Relaxed structures: I41/amd Mo2N(001) on I4/mmm Ba2HfS4(001)

5 cells of Mo2N(001) on 4 of Ba2HfS4(001), with [2-10] along [010]; the film is strained by +3.5% and +3.5% in the plane and −3.0% along its normal. The learned potential PET-MAD placed the film on the substrate, for up to three pairs of terminations. DFT then relaxed up to 6 Å on each side of the interface, with the rest of the substrate held and the rest of the film rigid, and the same atoms of each slab alone.

The strained slab of I41/amd Mo2N(001) alone (60 Mo and 30 N atoms), relaxed in r2SCAN+rVV10:
90
Lattice="9.8442 0 0 0 9.8442 0 0 0 23.04" pbc="T T F"
N 3.411 0.445 6.538
N 7.348 2.413 6.538
N 1.44 4.381 6.537
N 5.378 6.351 6.538
N 9.316 8.32 6.538
Mo 5.389 1.374 6.768
Mo 9.326 3.342 6.767
Mo 3.414 5.31 6.768
Mo 7.353 7.28 6.768
Mo 1.449 9.249 6.768
Mo 8.396 0.496 6.908
Mo 2.489 2.464 6.908
Mo 6.426 4.434 6.908
Mo 0.518 6.404 6.908
Mo 4.457 8.372 6.908
Mo 0.525 1.454 8.472
Mo 4.462 3.423 8.472
Mo 8.399 5.392 8.472
Mo 2.492 7.361 8.472
Mo 6.431 9.33 8.472
Mo 3.405 0.529 8.653
N 5.473 1.572 8.716
Mo 7.342 2.498 8.653
N 9.412 3.541 8.715
Mo 1.437 4.466 8.653
N 3.506 5.51 8.715
Mo 5.375 6.435 8.653
N 7.444 7.479 8.716
Mo 9.312 8.405 8.653
N 1.537 9.447 8.716
Mo 8.372 0.528 10.394
Mo 2.466 2.498 10.394
Mo 6.404 4.466 10.394
Mo 0.498 6.434 10.395
Mo 4.435 8.403 10.395
N 0.487 1.5 10.563
N 4.425 3.469 10.563
N 8.363 5.438 10.563
N 2.456 7.407 10.563
N 6.394 9.376 10.563
Mo 5.37 1.422 10.746
Mo 9.308 3.391 10.746
Mo 3.402 5.361 10.746
Mo 7.34 7.329 10.746
Mo 1.433 9.298 10.746
Mo 3.434 0.474 12.283
Mo 7.372 2.443 12.283
Mo 1.466 4.412 12.283
Mo 5.403 6.38 12.283
Mo 9.341 8.349 12.283
N 8.264 0.435 12.465
N 2.357 2.404 12.465
N 6.295 4.373 12.465
N 0.388 6.342 12.465
N 4.326 8.31 12.465
Mo 0.442 1.428 12.619
Mo 4.379 3.397 12.619
Mo 8.317 5.365 12.619
Mo 2.41 7.334 12.619
Mo 6.348 9.303 12.619
N 3.345 0.477 14.306
N 7.283 2.446 14.306
N 1.377 4.415 14.306
N 5.314 6.383 14.306
N 9.252 8.352 14.306
Mo 5.334 1.492 14.373
Mo 9.271 3.461 14.373
Mo 3.365 5.43 14.373
Mo 7.302 7.398 14.373
Mo 1.396 9.367 14.373
Mo 8.355 0.445 14.539
Mo 2.448 2.414 14.539
Mo 6.386 4.383 14.539
Mo 0.479 6.352 14.539
Mo 4.417 8.321 14.539
Mo 0.442 1.469 16.139
Mo 4.38 3.438 16.139
Mo 8.318 5.407 16.139
Mo 2.411 7.376 16.139
Mo 6.349 9.345 16.139
Mo 3.506 0.342 16.249
Mo 7.444 2.31 16.249
Mo 1.537 4.279 16.249
Mo 5.475 6.248 16.249
Mo 9.412 8.217 16.249
N 5.366 1.506 16.484
N 9.304 3.475 16.484
N 3.397 5.444 16.484
N 7.335 7.413 16.484
N 1.428 9.382 16.484
